Relaxed structures from a DFT study of O at the (10-11)[1-210] symmetric tilt grain boundary in hcp Ru

They can include metastable forms and reference structures, such as a clean host or a free molecule. Learned potentials proposed many of the starting structures, and made any amorphous part.

A periodic cell (1 O and 140 Ru atoms), relaxed in r2SCAN with the first 20 atoms held:
141
Lattice="6.7603 -4.8633 0 6.7603 4.8633 0 0 0 28.8611" pbc="T T T"
Ru 6.084 -2.667 0
Ru 8.788 -2.667 0
Ru 2.028 -0.428 0
Ru 4.732 -0.428 0
Ru 7.436 -0.428 0
Ru 10.14 -0.428 0
Ru 12.844 -0.428 0
Ru 4.732 2.196 0
Ru 7.436 2.196 0
Ru 10.14 2.196 0
Ru 7.436 -4.095 1.885
Ru 3.38 0.768 1.885
Ru 6.084 0.768 1.885
Ru 8.788 0.768 1.885
Ru 11.492 0.768 1.885
Ru 7.436 -4.095 26.977
Ru 3.38 0.768 26.977
Ru 6.084 0.768 26.977
Ru 8.788 0.768 26.977
Ru 11.492 0.768 26.977
Ru 4.731 -1.518 2.27
Ru 7.435 -1.518 2.272
Ru 10.138 -1.518 2.271
Ru 6.083 3.35 2.27
Ru 8.786 3.35 2.27
Ru 6.083 -3.002 3.968
Ru 8.788 -3.002 3.968
Ru 4.73 1.862 3.962
Ru 7.435 1.865 3.964
Ru 10.141 1.862 3.962
Ru 0.674 -0.376 4.282
Ru 3.379 -0.384 4.283
Ru 6.084 -0.388 4.29
Ru 8.786 -0.388 4.289
Ru 11.492 -0.384 4.283
Ru 4.73 -1.873 6.007
Ru 7.435 -1.869 6.011
Ru 10.14 -1.873 6.006
Ru 6.083 2.996 5.989
Ru 8.786 2.995 5.989
Ru 4.737 0.747 6.336
Ru 10.131 0.747 6.336
Ru 7.434 0.751 6.343
Ru 6.081 -4.115 6.354
Ru 2.027 0.748 6.355
Ru 6.077 -0.728 8.047
Ru 8.791 -0.728 8.047
Ru 3.396 -0.737 8.057
Ru 11.473 -0.737 8.057
Ru 7.434 4.119 8.057
Ru 6.036 1.917 8.346
Ru 8.83 1.918 8.346
Ru 4.733 -2.988 8.391
Ru 7.433 -2.998 8.409
Ru 3.374 1.875 8.39
Ru 7.434 0.678 9.965
Ru 2.047 0.345 10.127
Ru 12.82 0.346 10.127
Ru 4.733 0.384 10.124
Ru 10.133 0.383 10.123
Ru 5.918 -2.025 10.446
Ru 8.949 -2.026 10.446
Ru 3.375 -1.872 10.472
Ru 4.732 2.991 10.473
Ru 7.433 3.067 10.478
O 7.434 -0.955 10.901
Ru 7.434 -3.423 12.179
Ru 3.417 1.456 12.196
Ru 6.102 1.498 12.174
Ru 8.765 1.498 12.174
Ru 11.451 1.455 12.196
Ru 2.031 -0.804 12.566
Ru 4.731 -0.817 12.567
Ru 10.133 -0.817 12.567
Ru 6.075 4.06 12.567
Ru 7.432 -0.853 12.807
Ru 3.381 -2.238 14.475
Ru 6.062 -2.245 14.518
Ru 8.804 -2.244 14.519
Ru 0.673 0.384 14.463
Ru 3.379 0.378 14.469
Ru 6.058 0.395 14.478
Ru 8.807 0.395 14.478
Ru 11.485 0.378 14.469
Ru 4.724 2.624 14.476
Ru 7.432 2.621 14.472
Ru 2.021 -0.803 16.354
Ru 4.721 -0.803 16.361
Ru 7.431 -0.793 16.367
Ru 10.142 -0.803 16.361
Ru 6.083 4.061 16.354
Ru 4.727 -3.38 16.743
Ru 7.433 -3.379 16.742
Ru 3.38 1.484 16.743
Ru 6.08 1.487 16.745
Ru 8.787 1.487 16.745
Ru 3.376 -1.886 18.44
Ru 6.082 -1.888 18.434
Ru 8.783 -1.888 18.434
Ru 4.729 2.977 18.439
Ru 7.433 2.985 18.44
Ru 2.026 0.36 18.759
Ru 4.73 0.36 18.763
Ru 7.433 0.363 18.761
Ru 10.136 0.36 18.763
Ru 12.84 0.36 18.759
Ru 4.728 -3.012 20.473
Ru 7.433 -3.012 20.472
Ru 3.378 1.851 20.473
Ru 6.082 1.854 20.474
Ru 8.784 1.854 20.474
Ru 3.378 -0.768 20.82
Ru 6.082 -0.767 20.818
Ru 8.786 -0.768 20.818
Ru 11.49 -0.768 20.82
Ru 7.434 4.096 20.82
Ru 6.082 -4.132 22.517
Ru 2.026 0.732 22.517
Ru 4.73 0.732 22.517
Ru 7.434 0.732 22.517
Ru 10.138 0.732 22.517
Ru 4.732 -1.888 22.863
Ru 7.435 -1.889 22.863
Ru 10.138 -1.888 22.863
Ru 6.083 2.975 22.863
Ru 8.787 2.975 22.863
Ru 0.675 -0.398 24.576
Ru 3.379 -0.398 24.576
Ru 6.083 -0.398 24.576
Ru 8.787 -0.397 24.576
Ru 11.491 -0.398 24.576
Ru 6.083 -3.014 24.898
Ru 8.787 -3.014 24.898
Ru 4.731 1.849 24.898
Ru 7.435 1.849 24.898
Ru 10.139 1.849 24.898
Ru 4.731 -1.522 26.591
Ru 7.434 -1.522 26.592
Ru 10.139 -1.522 26.591
Ru 6.083 3.342 26.592
Ru 8.786 3.342 26.592

A periodic cell (1 O and 140 Ru atoms), relaxed in r2SCAN with the first 20 atoms held:
141
Lattice="6.7603 -4.8633 0 6.7603 4.8633 0 0 0 28.8611" pbc="T T T"
Ru 6.084 -2.667 0
Ru 8.788 -2.667 0
Ru 2.028 -0.428 0
Ru 4.732 -0.428 0
Ru 7.436 -0.428 0
Ru 10.14 -0.428 0
Ru 12.844 -0.428 0
Ru 4.732 2.196 0
Ru 7.436 2.196 0
Ru 10.14 2.196 0
Ru 7.436 -4.095 1.885
Ru 3.38 0.768 1.885
Ru 6.084 0.768 1.885
Ru 8.788 0.768 1.885
Ru 11.492 0.768 1.885
Ru 7.436 -4.095 26.977
Ru 3.38 0.768 26.977
Ru 6.084 0.768 26.977
Ru 8.788 0.768 26.977
Ru 11.492 0.768 26.977
Ru 4.73 -1.52 2.272
Ru 7.435 -1.52 2.272
Ru 10.139 -1.518 2.27
Ru 6.083 3.344 2.268
Ru 8.786 3.345 2.27
Ru 6.084 -3.008 3.968
Ru 8.787 -3.009 3.965
Ru 4.733 1.855 3.963
Ru 7.434 1.855 3.963
Ru 10.14 1.855 3.966
Ru 0.671 -0.389 4.287
Ru 3.379 -0.394 4.287
Ru 6.083 -0.395 4.287
Ru 8.788 -0.394 4.287
Ru 11.496 -0.389 4.287
Ru 4.723 -1.881 6.004
Ru 7.443 -1.881 6.005
Ru 10.143 -1.882 5.99
Ru 6.083 2.983 6.008
Ru 8.783 2.98 5.99
Ru 2.029 0.738 6.344
Ru 4.73 0.743 6.343
Ru 7.435 0.743 6.342
Ru 10.137 0.738 6.344
Ru 6.082 -4.122 6.351
Ru 6.082 -0.756 8.015
Ru 11.495 -0.758 8.058
Ru 3.381 -0.741 8.06
Ru 8.785 -0.742 8.059
Ru 7.43 4.105 8.058
Ru 4.74 -2.999 8.407
Ru 7.425 -2.999 8.408
Ru 3.366 1.883 8.38
Ru 6.082 1.875 8.396
Ru 8.797 1.883 8.38
Ru 4.59 0.376 10.031
Ru 7.575 0.375 10.031
Ru 2.034 0.366 10.129
Ru 10.131 0.366 10.129
Ru 12.843 0.37 10.131
Ru 3.353 -1.892 10.448
Ru 6.082 -1.942 10.381
Ru 8.812 -1.892 10.448
Ru 4.733 3.002 10.457
Ru 7.431 3.001 10.457
O 6.083 0.054 11.357
Ru 4.712 -3.362 12.162
Ru 7.453 -3.363 12.162
Ru 3.365 1.521 12.172
Ru 8.8 1.521 12.172
Ru 6.082 1.763 12.402
Ru 6.081 4.191 12.546
Ru 2.037 -0.772 12.561
Ru 4.651 -0.832 12.634
Ru 7.512 -0.832 12.634
Ru 10.125 -0.771 12.56
Ru 3.371 -2.213 14.476
Ru 6.082 -2.227 14.477
Ru 8.792 -2.213 14.477
Ru 0.679 0.416 14.458
Ru 3.375 0.41 14.454
Ru 6.082 0.388 14.481
Ru 8.788 0.409 14.454
Ru 11.484 0.417 14.458
Ru 4.74 2.649 14.5
Ru 7.423 2.648 14.499
Ru 6.081 4.093 16.349
Ru 2.029 -0.763 16.358
Ru 4.728 -0.77 16.361
Ru 7.433 -0.77 16.361
Ru 10.133 -0.763 16.358
Ru 4.726 -3.348 16.734
Ru 7.439 -3.347 16.733
Ru 3.387 1.515 16.736
Ru 6.082 1.509 16.747
Ru 8.778 1.515 16.736
Ru 3.375 -1.866 18.433
Ru 6.082 -1.865 18.433
Ru 8.789 -1.866 18.433
Ru 4.733 3.006 18.436
Ru 7.431 3.006 18.436
Ru 2.026 0.381 18.756
Ru 4.728 0.383 18.757
Ru 7.435 0.383 18.757
Ru 10.138 0.381 18.756
Ru 12.842 0.385 18.756
Ru 4.73 -2.993 20.469
Ru 7.433 -2.993 20.469
Ru 3.378 1.871 20.47
Ru 6.082 1.87 20.472
Ru 8.785 1.871 20.47
Ru 3.379 -0.75 20.816
Ru 8.786 -0.751 20.816
Ru 6.083 -0.749 20.816
Ru 11.49 -0.749 20.816
Ru 7.436 4.114 20.816
Ru 6.083 -4.119 22.515
Ru 2.027 0.744 22.515
Ru 4.731 0.745 22.515
Ru 7.434 0.745 22.515
Ru 10.139 0.744 22.515
Ru 4.732 -1.876 22.86
Ru 7.435 -1.876 22.86
Ru 10.14 -1.877 22.86
Ru 6.083 2.986 22.86
Ru 8.787 2.987 22.86
Ru 0.675 -0.389 24.575
Ru 3.379 -0.39 24.575
Ru 6.084 -0.39 24.575
Ru 8.788 -0.39 24.575
Ru 11.492 -0.39 24.575
Ru 6.083 -3.007 24.897
Ru 8.788 -3.007 24.897
Ru 4.732 1.856 24.896
Ru 7.436 1.856 24.896
Ru 10.14 1.856 24.897
Ru 4.731 -1.519 26.59
Ru 7.435 -1.519 26.591
Ru 10.139 -1.519 26.59
Ru 6.083 3.345 26.59
Ru 8.787 3.344 26.59

A periodic cell (1 O and 139 Ru atoms), relaxed in r2SCAN with the first 20 atoms held:
140
Lattice="6.7603 -4.8633 0 6.7603 4.8633 0 0 0 28.8611" pbc="T T T"
Ru 6.084 -2.667 0
Ru 8.788 -2.667 0
Ru 2.028 -0.428 0
Ru 4.732 -0.428 0
Ru 7.436 -0.428 0
Ru 10.14 -0.428 0
Ru 12.844 -0.428 0
Ru 4.732 2.196 0
Ru 7.436 2.196 0
Ru 10.14 2.196 0
Ru 7.436 -4.095 1.885
Ru 3.38 0.768 1.885
Ru 6.084 0.768 1.885
Ru 8.788 0.768 1.885
Ru 11.492 0.768 1.885
Ru 7.436 -4.095 26.977
Ru 3.38 0.768 26.977
Ru 6.084 0.768 26.977
Ru 8.788 0.768 26.977
Ru 11.492 0.768 26.977
Ru 4.731 -1.518 2.28
Ru 7.436 -1.518 2.281
Ru 10.139 -1.518 2.28
Ru 6.083 3.344 2.28
Ru 8.787 3.345 2.281
Ru 6.084 -3.009 3.979
Ru 8.789 -3.009 3.98
Ru 4.732 1.854 3.981
Ru 7.436 1.855 3.981
Ru 10.141 1.854 3.981
Ru 0.677 -0.391 4.302
Ru 3.379 -0.393 4.301
Ru 6.084 -0.393 4.302
Ru 8.788 -0.392 4.301
Ru 11.493 -0.392 4.302
Ru 4.733 -1.881 6.024
Ru 7.436 -1.881 6.024
Ru 10.143 -1.88 6.025
Ru 6.085 2.984 6.023
Ru 8.789 2.984 6.024
Ru 6.082 -4.123 6.369
Ru 2.028 0.741 6.37
Ru 4.733 0.741 6.374
Ru 7.436 0.74 6.373
Ru 10.14 0.741 6.372
Ru 3.38 -0.75 8.084
Ru 6.086 -0.755 8.079
Ru 8.79 -0.755 8.077
Ru 11.495 -0.753 8.082
Ru 7.435 4.111 8.074
Ru 4.734 -2.997 8.426
Ru 7.438 -2.998 8.425
Ru 3.379 1.87 8.421
Ru 6.084 1.866 8.419
Ru 8.788 1.866 8.424
Ru 2.026 0.381 10.134
Ru 4.734 0.377 10.142
Ru 7.436 0.375 10.143
Ru 10.139 0.379 10.144
Ru 12.86 0.388 10.153
Ru 3.375 -1.862 10.477
Ru 6.087 -1.875 10.476
Ru 8.774 -1.873 10.468
Ru 4.755 3.008 10.478
Ru 7.442 2.993 10.474
Ru 3.394 1.507 12.131
Ru 4.736 -3.364 12.169
Ru 6.086 1.504 12.165
Ru 8.794 1.514 12.173
Ru 7.439 -3.386 12.253
Ru 2.009 -0.784 12.55
Ru 4.74 -0.779 12.542
Ru 10.13 -0.768 12.538
Ru 6.035 4.072 12.53
Ru 7.425 -0.78 12.56
O 1.368 0.587 14
Ru 3.353 -2.202 14.449
Ru 3.383 0.425 14.429
Ru 6.072 0.418 14.431
Ru 8.803 0.396 14.43
Ru 11.5 0.412 14.432
Ru 7.411 2.624 14.434
Ru 4.757 2.673 14.438
Ru 6.088 -2.181 14.456
Ru 8.731 -2.211 14.465
Ru 2.025 -0.782 16.334
Ru 4.723 -0.76 16.311
Ru 7.425 -0.79 16.299
Ru 10.131 -0.78 16.317
Ru 6.069 4.09 16.314
Ru 7.409 -3.354 16.645
Ru 4.734 -3.361 16.692
Ru 3.36 1.5 16.713
Ru 6.079 1.511 16.701
Ru 8.778 1.503 16.696
Ru 3.354 -1.855 18.369
Ru 6.085 -1.88 18.387
Ru 8.773 -1.874 18.387
Ru 4.74 3.007 18.38
Ru 7.43 2.994 18.395
Ru 2.014 0.383 18.723
Ru 4.729 0.374 18.716
Ru 7.428 0.378 18.721
Ru 10.13 0.379 18.716
Ru 12.842 0.378 18.718
Ru 4.725 -2.997 20.436
Ru 7.428 -3.001 20.434
Ru 3.375 1.867 20.436
Ru 6.077 1.866 20.443
Ru 8.779 1.868 20.441
Ru 3.374 -0.754 20.775
Ru 6.078 -0.756 20.783
Ru 8.783 -0.755 20.783
Ru 11.485 -0.753 20.778
Ru 7.429 4.113 20.792
Ru 6.077 -4.121 22.493
Ru 2.025 0.743 22.491
Ru 4.727 0.741 22.487
Ru 7.431 0.742 22.487
Ru 10.134 0.742 22.488
Ru 4.728 -1.879 22.837
Ru 7.432 -1.878 22.838
Ru 10.137 -1.878 22.836
Ru 6.08 2.984 22.84
Ru 8.785 2.984 22.839
Ru 0.673 -0.389 24.559
Ru 3.377 -0.392 24.561
Ru 6.081 -0.392 24.561
Ru 8.785 -0.392 24.561
Ru 11.49 -0.392 24.561
Ru 6.081 -3.009 24.882
Ru 8.786 -3.009 24.882
Ru 4.729 1.854 24.881
Ru 7.434 1.855 24.878
Ru 10.137 1.854 24.88
Ru 4.73 -1.519 26.581
Ru 7.434 -1.518 26.58
Ru 10.138 -1.519 26.581
Ru 6.081 3.344 26.581
Ru 8.786 3.343 26.582

A periodic cell (1 O and 140 Ru atoms), relaxed in r2SCAN with the first 20 atoms held:
141
Lattice="6.7603 -4.8633 0 6.7603 4.8633 0 0 0 28.8611" pbc="T T T"
Ru 6.084 -2.667 0
Ru 8.788 -2.667 0
Ru 2.028 -0.428 0
Ru 4.732 -0.428 0
Ru 7.436 -0.428 0
Ru 10.14 -0.428 0
Ru 12.844 -0.428 0
Ru 4.732 2.196 0
Ru 7.436 2.196 0
Ru 10.14 2.196 0
Ru 7.436 -4.095 1.885
Ru 3.38 0.768 1.885
Ru 6.084 0.768 1.885
Ru 8.788 0.768 1.885
Ru 11.492 0.768 1.885
Ru 7.436 -4.095 26.977
Ru 3.38 0.768 26.977
Ru 6.084 0.768 26.977
Ru 8.788 0.768 26.977
Ru 11.492 0.768 26.977
Ru 4.73 -1.515 2.269
Ru 7.435 -1.517 2.272
Ru 10.138 -1.517 2.272
Ru 6.083 3.348 2.268
Ru 8.787 3.349 2.27
Ru 6.082 -3.002 3.961
Ru 8.787 -3.005 3.968
Ru 4.733 1.861 3.961
Ru 7.436 1.867 3.962
Ru 10.138 1.867 3.962
Ru 0.674 -0.382 4.284
Ru 3.379 -0.382 4.285
Ru 6.085 -0.383 4.283
Ru 8.787 -0.383 4.288
Ru 11.489 -0.383 4.283
Ru 4.736 -1.863 5.992
Ru 7.429 -1.863 6.001
Ru 10.144 -1.863 6.001
Ru 6.078 3.001 5.992
Ru 8.787 2.998 6
Ru 6.086 -4.106 6.346
Ru 4.725 0.757 6.346
Ru 7.423 0.763 6.338
Ru 10.149 0.763 6.338
Ru 2.026 0.761 6.354
Ru 8.786 -0.707 7.96
Ru 3.395 -0.74 8.059
Ru 6.075 -0.728 8.052
Ru 11.497 -0.727 8.053
Ru 7.417 4.123 8.058
Ru 4.747 -2.976 8.392
Ru 7.436 -2.964 8.387
Ru 3.374 1.899 8.387
Ru 6.062 1.887 8.392
Ru 8.785 1.879 8.401
Ru 2.025 0.188 10.024
Ru 4.728 0.385 10.132
Ru 12.842 0.385 10.131
Ru 7.372 0.455 10.119
Ru 10.199 0.454 10.119
Ru 8.785 -1.545 10.273
Ru 3.406 -1.882 10.464
Ru 6.075 -1.852 10.457
Ru 4.735 3.011 10.457
Ru 7.404 2.981 10.464
O 8.786 -3.177 11.202
Ru 4.721 -3.393 12.156
Ru 6.09 1.47 12.156
Ru 8.786 1.505 12.172
Ru 7.278 -3.408 12.349
Ru 3.534 1.455 12.349
Ru 2.024 -0.812 12.588
Ru 4.754 -0.836 12.578
Ru 7.429 -0.772 12.551
Ru 10.14 -0.771 12.551
Ru 6.054 4.027 12.577
Ru 3.37 -2.249 14.478
Ru 6.098 -2.245 14.482
Ru 8.785 -2.25 14.478
Ru 0.664 0.347 14.508
Ru 3.385 0.347 14.508
Ru 6.086 0.376 14.464
Ru 8.784 0.372 14.453
Ru 11.483 0.376 14.464
Ru 4.711 2.619 14.482
Ru 7.439 2.615 14.477
Ru 7.431 -0.81 16.35
Ru 10.136 -0.809 16.35
Ru 2.024 -0.83 16.371
Ru 4.731 -0.807 16.368
Ru 6.077 4.057 16.368
Ru 4.733 -3.384 16.738
Ru 6.078 1.479 16.738
Ru 8.786 1.472 16.736
Ru 7.435 -3.389 16.752
Ru 3.376 1.475 16.752
Ru 3.377 -1.897 18.44
Ru 6.083 -1.894 18.439
Ru 8.785 -1.891 18.437
Ru 4.728 2.969 18.439
Ru 7.433 2.966 18.44
Ru 2.025 0.354 18.764
Ru 4.729 0.35 18.762
Ru 7.434 0.352 18.758
Ru 10.137 0.351 18.758
Ru 12.841 0.35 18.762
Ru 4.729 -3.019 20.473
Ru 7.433 -3.017 20.474
Ru 3.377 1.846 20.474
Ru 6.082 1.844 20.474
Ru 8.785 1.844 20.473
Ru 3.378 -0.774 20.821
Ru 6.082 -0.775 20.819
Ru 8.786 -0.774 20.818
Ru 11.491 -0.775 20.82
Ru 7.434 4.089 20.821
Ru 6.082 -4.137 22.518
Ru 2.026 0.727 22.518
Ru 4.73 0.727 22.518
Ru 7.434 0.726 22.517
Ru 10.138 0.726 22.517
Ru 4.732 -1.893 22.863
Ru 7.436 -1.893 22.863
Ru 10.139 -1.893 22.863
Ru 6.083 2.97 22.863
Ru 8.787 2.97 22.863
Ru 0.675 -0.401 24.576
Ru 3.379 -0.401 24.576
Ru 6.083 -0.401 24.576
Ru 8.787 -0.401 24.576
Ru 11.491 -0.401 24.576
Ru 6.083 -3.017 24.899
Ru 8.787 -3.018 24.898
Ru 4.731 1.846 24.899
Ru 7.436 1.846 24.899
Ru 10.14 1.846 24.899
Ru 4.731 -1.522 26.592
Ru 7.435 -1.522 26.592
Ru 10.139 -1.523 26.592
Ru 6.083 3.341 26.592
Ru 8.787 3.341 26.592

A periodic cell (1 O and 140 Ru atoms), relaxed in r2SCAN with the first 20 atoms held:
141
Lattice="6.7603 -4.8633 0 6.7603 4.8633 0 0 0 28.8611" pbc="T T T"
Ru 6.084 -2.667 0
Ru 8.788 -2.667 0
Ru 2.028 -0.428 0
Ru 4.732 -0.428 0
Ru 7.436 -0.428 0
Ru 10.14 -0.428 0
Ru 12.844 -0.428 0
Ru 4.732 2.196 0
Ru 7.436 2.196 0
Ru 10.14 2.196 0
Ru 7.436 -4.095 1.885
Ru 3.38 0.768 1.885
Ru 6.084 0.768 1.885
Ru 8.788 0.768 1.885
Ru 11.492 0.768 1.885
Ru 7.436 -4.095 26.977
Ru 3.38 0.768 26.977
Ru 6.084 0.768 26.977
Ru 8.788 0.768 26.977
Ru 11.492 0.768 26.977
Ru 4.731 -1.517 2.269
Ru 7.435 -1.517 2.271
Ru 10.138 -1.517 2.269
Ru 6.082 3.347 2.269
Ru 8.786 3.347 2.269
Ru 6.084 -3.006 3.965
Ru 8.787 -3.006 3.965
Ru 4.732 1.861 3.961
Ru 7.435 1.863 3.961
Ru 10.139 1.861 3.961
Ru 0.675 -0.387 4.284
Ru 3.378 -0.384 4.286
Ru 6.083 -0.384 4.283
Ru 8.787 -0.385 4.283
Ru 11.491 -0.384 4.286
Ru 4.727 -1.87 5.993
Ru 7.435 -1.863 5.997
Ru 10.143 -1.869 5.993
Ru 6.081 2.998 6.004
Ru 8.788 2.998 6.003
Ru 4.732 0.752 6.333
Ru 7.434 0.768 6.337
Ru 10.135 0.752 6.333
Ru 6.081 -4.112 6.351
Ru 2.026 0.752 6.351
Ru 3.375 -0.733 8.048
Ru 6.079 -0.732 8.009
Ru 8.79 -0.732 8.009
Ru 11.494 -0.733 8.048
Ru 7.435 4.126 8.058
Ru 4.738 -2.991 8.376
Ru 7.433 -2.986 8.402
Ru 3.369 1.873 8.376
Ru 6.085 1.876 8.399
Ru 8.782 1.876 8.399
Ru 2.028 0.367 10.14
Ru 4.696 0.42 10.119
Ru 7.433 0.412 10.108
Ru 10.17 0.42 10.12
Ru 12.838 0.368 10.14
Ru 5.918 -1.796 10.308
Ru 8.948 -1.795 10.307
Ru 3.366 -1.852 10.463
Ru 4.739 3.011 10.463
Ru 7.433 2.987 10.459
O 7.433 -2.05 11.437
Ru 4.727 -3.388 12.164
Ru 3.38 1.475 12.164
Ru 6.059 1.498 12.163
Ru 8.808 1.497 12.162
Ru 7.434 -3.699 12.317
Ru 2.073 -0.865 12.58
Ru 4.721 -0.797 12.565
Ru 10.142 -0.797 12.565
Ru 6.031 4 12.58
Ru 7.432 -0.587 12.651
Ru 6.083 -2.251 14.515
Ru 8.782 -2.25 14.515
Ru 3.389 -2.231 14.473
Ru 0.672 0.343 14.543
Ru 3.381 0.387 14.466
Ru 6.049 0.398 14.473
Ru 8.815 0.398 14.474
Ru 11.482 0.386 14.466
Ru 4.715 2.633 14.472
Ru 7.432 2.613 14.493
Ru 2.035 -0.817 16.358
Ru 4.729 -0.804 16.361
Ru 7.431 -0.8 16.352
Ru 10.134 -0.804 16.361
Ru 6.068 4.046 16.358
Ru 4.729 -3.378 16.742
Ru 3.376 1.485 16.742
Ru 7.433 -3.367 16.753
Ru 6.081 1.482 16.752
Ru 8.785 1.482 16.751
Ru 3.38 -1.888 18.444
Ru 6.078 -1.886 18.438
Ru 8.786 -1.886 18.438
Ru 4.725 2.975 18.444
Ru 7.432 2.983 18.447
Ru 2.027 0.357 18.761
Ru 4.729 0.359 18.765
Ru 7.433 0.364 18.76
Ru 10.137 0.359 18.765
Ru 12.838 0.357 18.761
Ru 4.729 -3.012 20.475
Ru 7.433 -3.013 20.475
Ru 3.376 1.851 20.474
Ru 6.081 1.852 20.476
Ru 8.784 1.852 20.475
Ru 3.377 -0.768 20.823
Ru 6.082 -0.768 20.821
Ru 8.785 -0.769 20.821
Ru 11.49 -0.768 20.823
Ru 7.434 4.095 20.823
Ru 6.082 -4.132 22.518
Ru 2.025 0.732 22.518
Ru 4.729 0.731 22.519
Ru 7.434 0.732 22.519
Ru 10.138 0.731 22.519
Ru 4.731 -1.889 22.864
Ru 7.435 -1.888 22.864
Ru 10.138 -1.889 22.864
Ru 6.082 2.974 22.864
Ru 8.787 2.974 22.864
Ru 0.675 -0.398 24.578
Ru 3.379 -0.398 24.577
Ru 6.083 -0.398 24.577
Ru 8.787 -0.398 24.577
Ru 11.491 -0.398 24.577
Ru 6.083 -3.015 24.9
Ru 8.787 -3.015 24.9
Ru 4.731 1.848 24.899
Ru 7.435 1.849 24.9
Ru 10.139 1.849 24.899
Ru 4.73 -1.522 26.592
Ru 7.434 -1.522 26.593
Ru 10.139 -1.522 26.592
Ru 6.082 3.342 26.592
Ru 8.786 3.342 26.592

A periodic cell (1 O and 139 Ru atoms), relaxed in r2SCAN with the first 20 atoms held:
140
Lattice="6.7603 -4.8633 0 6.7603 4.8633 0 0 0 28.8611" pbc="T T T"
Ru 6.084 -2.667 0
Ru 8.788 -2.667 0
Ru 2.028 -0.428 0
Ru 4.732 -0.428 0
Ru 7.436 -0.428 0
Ru 10.14 -0.428 0
Ru 12.844 -0.428 0
Ru 4.732 2.196 0
Ru 7.436 2.196 0
Ru 10.14 2.196 0
Ru 7.436 -4.095 1.885
Ru 3.38 0.768 1.885
Ru 6.084 0.768 1.885
Ru 8.788 0.768 1.885
Ru 11.492 0.768 1.885
Ru 7.436 -4.095 26.977
Ru 3.38 0.768 26.977
Ru 6.084 0.768 26.977
Ru 8.788 0.768 26.977
Ru 11.492 0.768 26.977
Ru 4.731 -1.517 2.276
Ru 7.434 -1.517 2.276
Ru 10.138 -1.517 2.276
Ru 6.082 3.345 2.277
Ru 8.787 3.346 2.276
Ru 6.083 -3.006 3.975
Ru 8.787 -3.007 3.972
Ru 4.731 1.857 3.973
Ru 7.436 1.857 3.973
Ru 10.139 1.856 3.972
Ru 0.674 -0.389 4.294
Ru 3.378 -0.39 4.293
Ru 6.083 -0.389 4.295
Ru 8.787 -0.39 4.293
Ru 11.492 -0.389 4.294
Ru 4.73 -1.876 6.012
Ru 7.436 -1.876 6.012
Ru 10.14 -1.876 6.013
Ru 6.082 2.987 6.016
Ru 8.785 2.987 6.014
Ru 6.082 -4.12 6.36
Ru 2.026 0.745 6.358
Ru 4.731 0.746 6.359
Ru 7.433 0.746 6.359
Ru 10.138 0.745 6.357
Ru 6.082 -0.754 8.066
Ru 3.377 -0.747 8.059
Ru 8.788 -0.747 8.059
Ru 11.488 -0.745 8.06
Ru 7.437 4.118 8.06
Ru 4.728 -2.987 8.404
Ru 7.436 -2.987 8.404
Ru 3.376 1.871 8.408
Ru 6.082 1.866 8.413
Ru 8.787 1.871 8.408
Ru 2.018 0.393 10.137
Ru 4.728 0.381 10.122
Ru 7.436 0.381 10.122
Ru 10.144 0.393 10.137
Ru 12.842 0.38 10.125
Ru 3.367 -1.86 10.446
Ru 6.081 -1.866 10.45
Ru 8.795 -1.86 10.446
Ru 4.729 2.999 10.447
Ru 7.432 2.998 10.446
Ru 7.434 -3.35 12.142
Ru 4.73 -3.35 12.142
Ru 6.082 1.511 12.148
Ru 3.373 1.52 12.157
Ru 8.79 1.519 12.157
Ru 2.021 -0.779 12.548
Ru 10.14 -0.779 12.549
Ru 4.736 -0.741 12.48
Ru 7.425 -0.741 12.481
Ru 6.08 4.101 12.54
Ru 3.332 -2.228 14.402
Ru 8.83 -2.228 14.402
Ru 3.392 0.384 14.414
Ru 6.08 0.42 14.403
Ru 8.769 0.384 14.414
Ru 0.634 0.452 14.434
Ru 11.526 0.452 14.434
Ru 4.705 2.666 14.413
Ru 7.458 2.667 14.412
O 6.079 -1.425 15.12
Ru 2.04 -0.784 16.304
Ru 10.12 -0.784 16.304
Ru 6.08 4.083 16.318
Ru 4.678 -0.808 16.361
Ru 7.482 -0.808 16.361
Ru 7.451 -3.417 16.749
Ru 11.472 1.446 16.749
Ru 3.377 1.498 16.696
Ru 6.082 1.533 16.738
Ru 8.786 1.498 16.697
Ru 3.374 -1.871 18.408
Ru 6.081 -1.896 18.415
Ru 8.789 -1.872 18.409
Ru 4.721 2.985 18.413
Ru 7.44 2.985 18.414
Ru 2.026 0.377 18.727
Ru 4.731 0.365 18.722
Ru 7.432 0.365 18.721
Ru 10.136 0.377 18.727
Ru 12.841 0.363 18.747
Ru 4.728 -3.005 20.453
Ru 7.435 -3.004 20.453
Ru 3.381 1.855 20.453
Ru 6.082 1.871 20.456
Ru 8.781 1.855 20.453
Ru 3.378 -0.762 20.802
Ru 6.082 -0.754 20.8
Ru 8.787 -0.762 20.802
Ru 11.485 -0.765 20.802
Ru 7.44 4.098 20.802
Ru 6.082 -4.126 22.501
Ru 2.026 0.736 22.504
Ru 4.731 0.736 22.501
Ru 7.433 0.736 22.501
Ru 10.138 0.735 22.504
Ru 4.731 -1.884 22.848
Ru 7.435 -1.885 22.848
Ru 10.138 -1.884 22.848
Ru 6.083 2.981 22.85
Ru 8.788 2.979 22.848
Ru 0.675 -0.394 24.567
Ru 3.379 -0.395 24.569
Ru 6.083 -0.394 24.568
Ru 8.787 -0.396 24.569
Ru 11.491 -0.395 24.567
Ru 6.083 -3.011 24.887
Ru 8.787 -3.012 24.89
Ru 4.731 1.851 24.889
Ru 7.435 1.851 24.888
Ru 10.139 1.852 24.89
Ru 4.731 -1.521 26.586
Ru 7.435 -1.521 26.586
Ru 10.139 -1.52 26.586
Ru 6.082 3.344 26.586
Ru 8.786 3.343 26.586
